Relaxed structures from a DFT study of these cases:
- the reaction O-H* + RuO4 → O-RuO3(OH)* on amorphous TiO2 with 4.1 OH per nm²
- RuO4 adsorbed on amorphous TiO2 with 4.1 OH per nm²

They can include metastable forms and reference structures, such as a clean host or a free molecule. Learned potentials proposed many of the starting structures, and made any amorphous part.

A slab (H6O79RuTi36), relaxed in r2SCAN+rVV10 with the first 47 atoms held:
122
Lattice="13 0 0 -6.5 11.2583 0 0 0 30" pbc="T T F"
O 7.145 3.862 6
O -3.152 5.491 6.403
O 4.19 3.112 6.476
O 3.922 0.177 6.751
Ti 8.773 4.061 6.781
O -2.293 8.465 6.923
O 9.6 2.466 7.042
Ti 5.65 3.967 7.07
Ti -2.344 6.75 7.476
Ti 3.905 1.723 7.724
O 5.365 5.664 7.66
Ti -2.189 10.043 7.885
O -0.652 6.258 7.987
Ti 9.406 1.253 8.396
O 8.118 4.448 8.43
O 4.618 8.38 8.356
O 4.009 11.092 8.418
O 5.609 2.754 8.466
O 7.615 0.843 8.588
O 2.293 1.978 8.579
O -0.467 9.516 8.633
O -3.709 9.711 8.83
Ti 5.281 6.845 9.042
O 4.681 0.531 9.054
O -3.212 6.684 9.059
O 7.301 7.459 9.077
O 1.489 4.777 9.332
O 6.505 10.214 9.358
Ti 4.756 9.804 9.48
Ti 6.247 1.338 9.596
Ti 8.244 5.801 9.605
Ti 0.102 5.889 9.558
Ti -5.104 9.102 9.731
O 9.808 2.031 9.946
O 3.756 6.204 9.909
Ti 1.299 1.832 10.098
Ti 0.307 9.35 10.187
O 2.165 9.78 10.227
O -0.526 1.768 10.281
O 6.402 5.481 10.282
O 0.693 7.411 10.531
Ti 2.87 4.807 10.566
O -1.097 5.112 10.661
O 4.293 3.589 10.766
O 5.373 8.192 10.752
O -0.17 11.157 10.923
O 1.778 0.325 10.963
O 6.78 2.57 11.078
Ti 10.988 1.426 11.199
O 8.903 5.04 11.156
O -1.385 8.974 11.246
O 1.806 3.083 11.34
O 4.388 10.724 11.279
Ti 5.806 4.259 11.447
O -4.381 8.752 11.426
Ti -2.453 4.952 11.838
Ti 2.661 10.126 11.958
O 10.698 3.059 12.15
O 1.954 5.514 12.105
O 8.773 0.726 12.154
Ti 1.499 7.295 12.301
Ti -2.816 8.578 12.32
O 4.678 5.584 12.366
Ti 5.062 7.499 12.36
O 3.114 8.129 12.354
O 0.927 9.358 12.428
O -2.439 6.763 12.53
Ti -0.753 10.438 12.606
Ti 2.149 0.085 12.73
Ti 7.466 1.848 12.683
O -2.69 10.632 12.68
O 6.789 6.991 12.989
O 11.897 1.186 13.093
Ti 1.865 3.412 13.21
O 6.33 3.899 13.325
O 6.27 0.736 13.458
O 5.427 8.976 13.465
O 2.168 1.656 13.576
O -5.622 10.338 13.565
O -2.221 4.752 13.797
Ti -1.464 3.002 13.888
O 0.254 3.673 13.948
O 0.487 6.913 13.863
O -1.213 9.127 13.898
Ti 5.391 10.797 13.906
H 0.251 5.981 13.994
Ti 7.318 8.373 13.994
O 3.451 10.487 14.021
O 8.378 2.609 14.136
O -3.789 8.176 14.052
O 3.242 4.035 14.23
Ti 4.775 4.953 14.197
Ti -2.933 6.441 14.428
O 4.369 6.695 14.653
H 7.049 0.398 15.048
O 8.523 5.62 15.008
Ti 7.483 4.166 15.061
Ti -0.438 8.322 15.302
O 10.778 2.411 15.387
O 1.332 8.897 15.418
O 7.841 0.362 15.614
O -1.647 6.879 15.559
Ti 2.67 10.054 15.641
O -3.529 10.908 15.564
O 5.79 11.097 15.65
O 4.817 1.714 15.674
O 5.878 4.699 15.688
O 6.723 8.159 15.687
Ti 9.05 1.88 15.811
Ti 5.012 7.58 16.127
H 6.269 10.386 16.102
Ru 3.49 1.004 16.433
O 3.948 8.992 16.421
O 2.24 2.122 16.544
O 8.165 3.219 16.544
O -1.012 9.277 16.741
O 9.82 0.346 16.819
H 10.791 0.324 16.853
H -1.833 9.08 17.202
H 5.402 5.699 17.537
O 5.01 6.58 17.618
O 3.922 0.523 17.983

A slab (H6O79RuTi36), relaxed in r2SCAN+rVV10 with the first 47 atoms held:
122
Lattice="13 0 0 -6.5 11.2583 0 0 0 30" pbc="T T F"
O 7.145 3.862 6
O -3.152 5.491 6.403
O 4.19 3.112 6.476
O 3.922 0.177 6.751
Ti 8.773 4.061 6.781
O -2.293 8.465 6.923
O 9.6 2.466 7.042
Ti 5.65 3.967 7.07
Ti -2.344 6.75 7.476
Ti 3.905 1.723 7.724
O 5.365 5.664 7.66
Ti -2.189 10.043 7.885
O -0.652 6.258 7.987
Ti 9.406 1.253 8.396
O 8.118 4.448 8.43
O 4.618 8.38 8.356
O 4.009 11.092 8.418
O 5.609 2.754 8.466
O 7.615 0.843 8.588
O 2.293 1.978 8.579
O -0.467 9.516 8.633
O -3.709 9.711 8.83
Ti 5.281 6.845 9.042
O 4.681 0.531 9.054
O -3.212 6.684 9.059
O 7.301 7.459 9.077
O 1.489 4.777 9.332
O 6.505 10.214 9.358
Ti 4.756 9.804 9.48
Ti 6.247 1.338 9.596
Ti 8.244 5.801 9.605
Ti 0.102 5.889 9.558
Ti -5.104 9.102 9.731
O 9.808 2.031 9.946
O 3.756 6.204 9.909
Ti 1.299 1.832 10.098
Ti 0.307 9.35 10.187
O 2.165 9.78 10.227
O -0.526 1.768 10.281
O 6.402 5.481 10.282
O 0.693 7.411 10.531
Ti 2.87 4.807 10.566
O -1.097 5.112 10.661
O 4.293 3.589 10.766
O 5.373 8.192 10.752
O -0.17 11.157 10.923
O 1.778 0.325 10.963
O 6.78 2.564 11.08
Ti 10.989 1.427 11.199
O 8.896 5.032 11.153
O -1.397 8.988 11.245
O 1.808 3.081 11.343
O 4.381 10.727 11.276
Ti 5.809 4.256 11.442
O -4.391 8.776 11.433
Ti -2.458 4.951 11.832
Ti 2.661 10.128 11.956
O 10.699 3.057 12.145
O 1.963 5.526 12.095
O 8.763 0.72 12.164
Ti 1.507 7.297 12.298
Ti -2.823 8.582 12.322
O 4.688 5.589 12.356
Ti 5.07 7.507 12.365
O 3.117 8.141 12.36
O 0.918 9.35 12.408
O -2.459 6.766 12.512
Ti -0.748 10.427 12.616
Ti 2.147 0.079 12.73
Ti 7.455 1.843 12.692
O -2.689 10.622 12.732
O 6.793 7.001 12.986
O 11.916 1.19 13.092
Ti 1.872 3.382 13.215
O 6.328 3.894 13.319
O 6.26 0.732 13.477
O 5.443 9 13.457
O 2.147 1.637 13.595
O -5.586 10.345 13.628
O -2.223 4.757 13.783
Ti -1.45 3.011 13.876
O 0.263 3.696 13.944
O 0.497 6.859 13.861
O -1.194 9.081 13.9
Ti 5.392 10.812 13.934
H 0.285 5.918 13.987
Ti 7.318 8.377 14.006
O 8.376 2.611 14.135
O -3.791 8.188 14.053
O 3.477 10.536 14.058
O 3.253 4.024 14.213
Ti 4.777 4.953 14.182
Ti -2.949 6.442 14.413
O 4.374 6.7 14.627
O 8.503 5.631 14.995
H 7.061 0.391 15.077
Ti 7.483 4.169 15.058
O 1.357 8.973 15.203
Ti -0.368 8.239 15.253
O 10.794 2.44 15.377
O -1.681 6.881 15.547
O 7.847 0.389 15.65
O 5.867 4.685 15.679
O 6.723 8.142 15.695
Ti 2.667 10.082 15.673
O 5.797 11.12 15.677
Ti 9.068 1.9 15.812
Ti 5.009 7.561 16.115
H 6.3 10.432 16.136
O 3.944 8.966 16.4
O 8.181 3.242 16.542
O 9.869 0.4 16.814
H 10.843 0.38 16.794
O -0.826 9.19 16.781
O 0.836 7.048 17.031
H -1.694 9.056 17.176
H 5.287 5.65 17.533
O 4.93 6.547 17.601
O 1.678 9.566 17.9
Ru 1.088 8.053 18.384
O 2.281 7.336 19.313
O -0.277 8.184 19.353

A slab (H6O79RuTi36), relaxed in r2SCAN+rVV10 with the first 47 atoms held:
122
Lattice="13 0 0 -6.5 11.2583 0 0 0 30" pbc="T T F"
O 7.145 3.862 6
O -3.152 5.491 6.403
O 4.19 3.112 6.476
O 3.922 0.177 6.751
Ti 8.773 4.061 6.781
O -2.293 8.465 6.923
O 9.6 2.466 7.042
Ti 5.65 3.967 7.07
Ti -2.344 6.75 7.476
Ti 3.905 1.723 7.724
O 5.365 5.664 7.66
Ti -2.189 10.043 7.885
O -0.652 6.258 7.987
Ti 9.406 1.253 8.396
O 8.118 4.448 8.43
O 4.618 8.38 8.356
O 4.009 11.092 8.418
O 5.609 2.754 8.466
O 7.615 0.843 8.588
O 2.293 1.978 8.579
O -0.467 9.516 8.633
O -3.709 9.711 8.83
Ti 5.281 6.845 9.042
O 4.681 0.531 9.054
O -3.212 6.684 9.059
O 7.301 7.459 9.077
O 1.489 4.777 9.332
O 6.505 10.214 9.358
Ti 4.756 9.804 9.48
Ti 6.247 1.338 9.596
Ti 8.244 5.801 9.605
Ti 0.102 5.889 9.558
Ti -5.104 9.102 9.731
O 9.808 2.031 9.946
O 3.756 6.204 9.909
Ti 1.299 1.832 10.098
Ti 0.307 9.35 10.187
O 2.165 9.78 10.227
O -0.526 1.768 10.281
O 6.402 5.481 10.282
O 0.693 7.411 10.531
Ti 2.87 4.807 10.566
O -1.097 5.112 10.661
O 4.293 3.589 10.766
O 5.373 8.192 10.752
O -0.17 11.157 10.923
O 1.778 0.325 10.963
O 6.78 2.564 11.079
Ti 10.989 1.427 11.199
O 8.895 5.032 11.152
O -1.397 8.988 11.245
O 1.808 3.081 11.344
O 4.38 10.726 11.277
Ti 5.809 4.256 11.442
O -4.392 8.776 11.433
Ti -2.458 4.951 11.831
Ti 2.66 10.13 11.957
O 10.7 3.057 12.145
O 1.964 5.526 12.095
O 8.762 0.721 12.164
Ti 1.508 7.297 12.297
Ti -2.823 8.582 12.322
O 4.689 5.589 12.356
Ti 5.07 7.507 12.365
O 3.117 8.141 12.36
O 0.918 9.35 12.408
O -2.459 6.766 12.512
Ti -0.749 10.427 12.616
Ti 2.146 0.078 12.73
Ti 7.453 1.845 12.693
O -2.69 10.622 12.733
O 6.793 7.001 12.986
O 11.915 1.19 13.092
Ti 1.872 3.382 13.215
O 6.329 3.891 13.318
O 6.26 0.732 13.477
O 5.443 8.999 13.459
O 2.146 1.637 13.595
O -5.588 10.345 13.627
O -2.225 4.757 13.783
Ti -1.45 3.011 13.876
O 0.263 3.696 13.944
O 0.497 6.859 13.861
O -1.195 9.08 13.898
Ti 5.39 10.812 13.934
H 0.286 5.918 13.987
Ti 7.318 8.377 14.006
O 8.377 2.612 14.136
O -3.791 8.187 14.053
O 3.476 10.536 14.059
O 3.253 4.024 14.213
Ti 4.777 4.952 14.182
Ti -2.949 6.441 14.412
O 4.375 6.699 14.627
O 8.502 5.631 14.995
H 7.061 0.393 15.077
Ti 7.484 4.168 15.058
O 1.354 8.975 15.202
Ti -0.369 8.239 15.253
O 10.795 2.44 15.377
O -1.682 6.879 15.546
O 7.847 0.39 15.65
O 5.867 4.683 15.678
O 6.725 8.142 15.697
Ti 2.665 10.082 15.674
O 5.796 11.12 15.677
Ti 9.069 1.9 15.813
Ti 5.01 7.561 16.115
H 6.301 10.432 16.135
O 3.944 8.966 16.399
O 8.183 3.242 16.543
O 9.87 0.4 16.814
H 10.843 0.381 16.794
O -0.834 9.189 16.779
O 0.834 7.051 17.033
H -1.703 9.049 17.168
H 5.287 5.65 17.533
O 4.931 6.547 17.601
O 1.674 9.572 17.891
Ru 1.087 8.06 18.382
O 2.283 7.346 19.312
O -0.277 8.192 19.353

A slab (H6O79RuTi36), relaxed in r2SCAN+rVV10 with the first 47 atoms held:
122
Lattice="13 0 0 -6.5 11.2583 0 0 0 30" pbc="T T F"
O 7.145 3.862 6
O -3.152 5.491 6.403
O 4.19 3.112 6.476
O 3.922 0.177 6.751
Ti 8.773 4.061 6.781
O -2.293 8.465 6.923
O 9.6 2.466 7.042
Ti 5.65 3.967 7.07
Ti -2.344 6.75 7.476
Ti 3.905 1.723 7.724
O 5.365 5.664 7.66
Ti -2.189 10.043 7.885
O -0.652 6.258 7.987
Ti 9.406 1.253 8.396
O 8.118 4.448 8.43
O 4.618 8.38 8.356
O 4.009 11.092 8.418
O 5.609 2.754 8.466
O 7.615 0.843 8.588
O 2.293 1.978 8.579
O -0.467 9.516 8.633
O -3.709 9.711 8.83
Ti 5.281 6.845 9.042
O 4.681 0.531 9.054
O -3.212 6.684 9.059
O 7.301 7.459 9.077
O 1.489 4.777 9.332
O 6.505 10.214 9.358
Ti 4.756 9.804 9.48
Ti 6.247 1.338 9.596
Ti 8.244 5.801 9.605
Ti 0.102 5.889 9.558
Ti -5.104 9.102 9.731
O 9.808 2.031 9.946
O 3.756 6.204 9.909
Ti 1.299 1.832 10.098
Ti 0.307 9.35 10.187
O 2.165 9.78 10.227
O -0.526 1.768 10.281
O 6.402 5.481 10.282
O 0.693 7.411 10.531
Ti 2.87 4.807 10.566
O -1.097 5.112 10.661
O 4.293 3.589 10.766
O 5.373 8.192 10.752
O -0.17 11.157 10.923
O 1.778 0.325 10.963
O 6.779 2.569 11.075
Ti 10.988 1.424 11.198
O 8.901 5.036 11.154
O 1.807 3.077 11.346
O -1.377 8.97 11.25
O 4.389 10.724 11.282
Ti 5.807 4.261 11.448
O -4.38 8.761 11.424
Ti -2.453 4.948 11.834
Ti 2.659 10.127 11.956
O 1.956 5.515 12.103
O 8.76 0.722 12.158
O 10.694 3.053 12.151
Ti 1.504 7.295 12.3
Ti -2.817 8.575 12.316
O 4.686 5.585 12.371
Ti 5.076 7.504 12.369
O 3.116 8.135 12.36
O 0.928 9.36 12.431
O -2.44 6.76 12.519
Ti -0.751 10.437 12.608
Ti 2.151 0.074 12.722
Ti 7.454 1.849 12.686
O -2.687 10.626 12.664
O 6.804 6.998 12.967
O 11.921 1.185 13.087
Ti 1.872 3.393 13.215
O 6.335 3.888 13.321
O 6.25 0.746 13.47
O 5.431 8.957 13.51
O 2.183 1.636 13.593
O -5.622 10.348 13.579
O -2.196 4.757 13.788
Ti -1.461 3.005 13.884
O 0.484 6.912 13.858
O -1.206 9.138 13.91
Ti 5.391 10.808 13.918
O 0.266 3.649 13.964
H 0.243 5.981 13.985
O -3.78 8.172 14.042
Ti 7.317 8.365 14.008
O 3.47 10.508 14.028
O 8.385 2.602 14.133
O 3.235 4.036 14.231
Ti 4.775 4.952 14.202
Ti -2.93 6.442 14.421
O 4.372 6.685 14.66
H 7.06 0.396 15.021
O 8.537 5.601 14.993
Ti 7.489 4.155 15.056
Ti -0.43 8.313 15.302
O 10.784 2.427 15.39
O 1.339 8.885 15.413
O -3.4 10.695 15.448
O 7.84 0.361 15.604
O -1.644 6.872 15.555
Ti 2.669 10.052 15.64
O 5.798 11.167 15.648
O 5.88 4.675 15.684
O 6.769 8.03 15.68
Ti 9.059 1.874 15.808
H 0.035 0.497 15.875
O 4.422 1.827 15.859
Ti 5.031 7.594 16.119
Ru 3.231 0.792 16.441
O 3.969 9.02 16.392
O 1.731 1.574 16.507
O 8.171 3.208 16.542
O 9.814 0.338 16.822
O -0.991 9.237 16.769
H 10.783 0.281 16.871
H -1.778 8.992 17.264
H 5.362 5.695 17.523
O 4.967 6.575 17.597
O 3.645 0.289 17.989

A slab (H6O79RuTi36), relaxed in r2SCAN+rVV10 with the first 47 atoms held:
122
Lattice="13 0 0 -6.5 11.2583 0 0 0 30" pbc="T T F"
O 7.145 3.862 6
O -3.152 5.491 6.403
O 4.19 3.112 6.476
O 3.922 0.177 6.751
Ti 8.773 4.061 6.781
O -2.293 8.465 6.923
O 9.6 2.466 7.042
Ti 5.65 3.967 7.07
Ti -2.344 6.75 7.476
Ti 3.905 1.723 7.724
O 5.365 5.664 7.66
Ti -2.189 10.043 7.885
O -0.652 6.258 7.987
Ti 9.406 1.253 8.396
O 8.118 4.448 8.43
O 4.618 8.38 8.356
O 4.009 11.092 8.418
O 5.609 2.754 8.466
O 7.615 0.843 8.588
O 2.293 1.978 8.579
O -0.467 9.516 8.633
O -3.709 9.711 8.83
Ti 5.281 6.845 9.042
O 4.681 0.531 9.054
O -3.212 6.684 9.059
O 7.301 7.459 9.077
O 1.489 4.777 9.332
O 6.505 10.214 9.358
Ti 4.756 9.804 9.48
Ti 6.247 1.338 9.596
Ti 8.244 5.801 9.605
Ti 0.102 5.889 9.558
Ti -5.104 9.102 9.731
O 9.808 2.031 9.946
O 3.756 6.204 9.909
Ti 1.299 1.832 10.098
Ti 0.307 9.35 10.187
O 2.165 9.78 10.227
O -0.526 1.768 10.281
O 6.402 5.481 10.282
O 0.693 7.411 10.531
Ti 2.87 4.807 10.566
O -1.097 5.112 10.661
O 4.293 3.589 10.766
O 5.373 8.192 10.752
O -0.17 11.157 10.923
O 1.778 0.325 10.963
O 6.778 2.567 11.074
Ti 10.99 1.427 11.199
O 8.903 5.041 11.155
O -1.383 8.973 11.243
O 1.807 3.083 11.341
O 4.385 10.726 11.275
Ti 5.806 4.26 11.446
O -4.388 8.76 11.432
Ti -2.453 4.951 11.839
Ti 2.661 10.133 11.958
O 1.955 5.518 12.1
O 8.761 0.726 12.159
O 10.697 3.059 12.151
Ti 1.512 7.297 12.293
Ti -2.815 8.575 12.316
O 4.678 5.58 12.366
Ti 5.069 7.497 12.358
O 3.121 8.133 12.355
O 0.929 9.363 12.432
O -2.437 6.761 12.532
Ti -0.755 10.442 12.604
Ti 2.151 0.08 12.734
Ti 7.453 1.85 12.685
O -2.686 10.623 12.685
O 6.796 6.977 12.966
O 11.895 1.187 13.086
Ti 1.867 3.393 13.214
O 6.34 3.891 13.315
O 6.257 0.74 13.473
O 5.448 8.972 13.46
O 2.151 1.643 13.58
O -5.603 10.345 13.616
O -2.22 4.753 13.797
Ti -1.462 3 13.887
O 0.528 6.922 13.875
O -1.201 9.104 13.886
Ti 5.406 10.801 13.917
O 0.256 3.67 13.952
H 0.285 5.991 14.008
O -3.78 8.174 14.047
Ti 7.319 8.356 13.98
O 3.463 10.485 14.02
O 8.373 2.595 14.14
O 3.248 4.028 14.22
Ti 4.777 4.951 14.195
Ti -2.927 6.442 14.434
O 4.383 6.689 14.662
H 7.076 0.378 15.008
O 8.529 5.616 15.003
Ti 7.493 4.16 15.057
Ti -0.425 8.302 15.28
O 10.768 2.423 15.387
O -1.606 6.865 15.543
O 1.339 8.891 15.463
O 7.829 0.345 15.627
Ti 2.692 10.045 15.64
O -3.189 10.709 15.626
O 5.761 11.172 15.633
O 5.878 4.658 15.681
O 6.753 8.089 15.664
Ti 9.052 1.873 15.812
Ti 5.036 7.58 16.131
H 6.468 10.799 16.193
O 3.965 8.994 16.419
O 8.171 3.212 16.544
O -1.029 9.312 16.711
O 9.812 0.336 16.825
H 10.783 0.313 16.865
O -3.586 8.373 17.118
Ru -3.607 10.053 17.123
H -0.465 9.951 17.158
O -5.222 10.503 17.395
H 5.39 5.675 17.537
O 5.012 6.563 17.609
O -2.711 10.706 18.388

A slab (H6O79RuTi36), relaxed in r2SCAN+rVV10 with the first 47 atoms held:
122
Lattice="13 0 0 -6.5 11.2583 0 0 0 30" pbc="T T F"
O 7.145 3.862 6
O -3.152 5.491 6.403
O 4.19 3.112 6.476
O 3.922 0.177 6.751
Ti 8.773 4.061 6.781
O -2.293 8.465 6.923
O 9.6 2.466 7.042
Ti 5.65 3.967 7.07
Ti -2.344 6.75 7.476
Ti 3.905 1.723 7.724
O 5.365 5.664 7.66
Ti -2.189 10.043 7.885
O -0.652 6.258 7.987
Ti 9.406 1.253 8.396
O 8.118 4.448 8.43
O 4.618 8.38 8.356
O 4.009 11.092 8.418
O 5.609 2.754 8.466
O 7.615 0.843 8.588
O 2.293 1.978 8.579
O -0.467 9.516 8.633
O -3.709 9.711 8.83
Ti 5.281 6.845 9.042
O 4.681 0.531 9.054
O -3.212 6.684 9.059
O 7.301 7.459 9.077
O 1.489 4.777 9.332
O 6.505 10.214 9.358
Ti 4.756 9.804 9.48
Ti 6.247 1.338 9.596
Ti 8.244 5.801 9.605
Ti 0.102 5.889 9.558
Ti -5.104 9.102 9.731
O 9.808 2.031 9.946
O 3.756 6.204 9.909
Ti 1.299 1.832 10.098
Ti 0.307 9.35 10.187
O 2.165 9.78 10.227
O -0.526 1.768 10.281
O 6.402 5.481 10.282
O 0.693 7.411 10.531
Ti 2.87 4.807 10.566
O -1.097 5.112 10.661
O 4.293 3.589 10.766
O 5.373 8.192 10.752
O -0.17 11.157 10.923
O 1.778 0.325 10.963
O 6.777 2.569 11.079
Ti 10.99 1.427 11.197
O 8.901 5.034 11.153
O 1.807 3.081 11.343
O -1.389 8.982 11.265
O 4.387 10.728 11.273
Ti 5.806 4.26 11.446
O -4.392 8.76 11.43
Ti -2.455 4.952 11.836
Ti 2.666 10.128 11.954
O 10.703 3.056 12.149
O 1.963 5.521 12.098
O 8.767 0.72 12.16
Ti 1.508 7.297 12.291
Ti -2.833 8.579 12.326
O 4.681 5.594 12.36
Ti 5.068 7.509 12.363
O 3.124 8.139 12.36
O 0.931 9.348 12.415
O -2.456 6.764 12.522
Ti -0.745 10.404 12.636
Ti 2.154 0.087 12.731
Ti 7.448 1.833 12.683
O -2.696 10.608 12.737
O 6.789 6.992 13
O 11.938 1.193 13.081
Ti 1.873 3.392 13.214
O 6.32 3.902 13.321
O 5.456 9.002 13.448
O 6.256 0.728 13.475
O 2.162 1.647 13.593
O -5.579 10.347 13.628
O -2.228 4.75 13.794
O 0.466 6.877 13.825
Ti -1.452 3.011 13.878
O -1.165 9.109 13.947
Ti 5.424 10.819 13.916
O 0.265 3.693 13.951
H 0.274 5.933 13.958
Ti 7.312 8.37 14.015
O 3.492 10.522 14.019
O 8.357 2.605 14.133
O -3.792 8.189 14.056
O 3.244 4.041 14.225
Ti 4.772 4.964 14.189
Ti -2.955 6.441 14.419
O 4.372 6.709 14.648
H 7.068 0.373 15.04
O 8.496 5.629 14.998
Ti 7.476 4.166 15.055
Ti -0.335 8.247 15.312
O 1.381 8.954 15.269
O 10.776 2.386 15.352
O 7.849 0.365 15.622
O -1.701 6.863 15.568
Ti 2.705 10.083 15.624
O 5.862 4.673 15.684
O 6.706 8.151 15.703
O 5.785 11.111 15.67
Ti 9.05 1.886 15.804
Ti 4.993 7.574 16.14
H 6.271 10.409 16.129
O 3.935 8.989 16.438
O 8.182 3.236 16.539
O 0.756 6.687 16.678
O 9.829 0.371 16.827
O -0.847 9.12 16.824
H 10.802 0.358 16.851
O -0.795 4.372 16.872
H -1.701 8.97 17.241
H 5.329 5.651 17.513
O 4.955 6.539 17.61
Ru -0.14 5.669 17.715
O -1.344 6.542 18.492
O 0.909 5.062 18.872
